Relaxed crystal structures

Cu3FeSc3RhO9 (P3m1), relaxed in r2SCAN+U:
{"group": "P3m1", "cell": {"a": 3.223, "c": 23.014}, "sites": [["Fe", "1a", 0, 0, 0], ["O", "1b", "1/3", "2/3", 0], ["O", "1a", 0, 0, 0.0879], ["Sc", "1b", "1/3", "2/3", 0.1323], ["O", "1c", "2/3", "1/3", 0.1764], ["Cu", "1c", "2/3", "1/3", 0.2562], ["O", "1c", "2/3", "1/3", 0.3359], ["Rh", "1a", 0, 0, 0.3761], ["O", "1b", "1/3", "2/3", 0.4163], ["Cu", "1b", "1/3", "2/3", 0.4961], ["O", "1b", "1/3", "2/3", 0.5759], ["Sc", "1a", 0, 0, 0.62], ["O", "1c", "2/3", "1/3", 0.664], ["Cu", "1c", "2/3", "1/3", 0.7438], ["O", "1c", "2/3", "1/3", 0.8237], ["Sc", "1b", "1/3", "2/3", 0.8677], ["O", "1a", 0, 0, 0.9121]]}
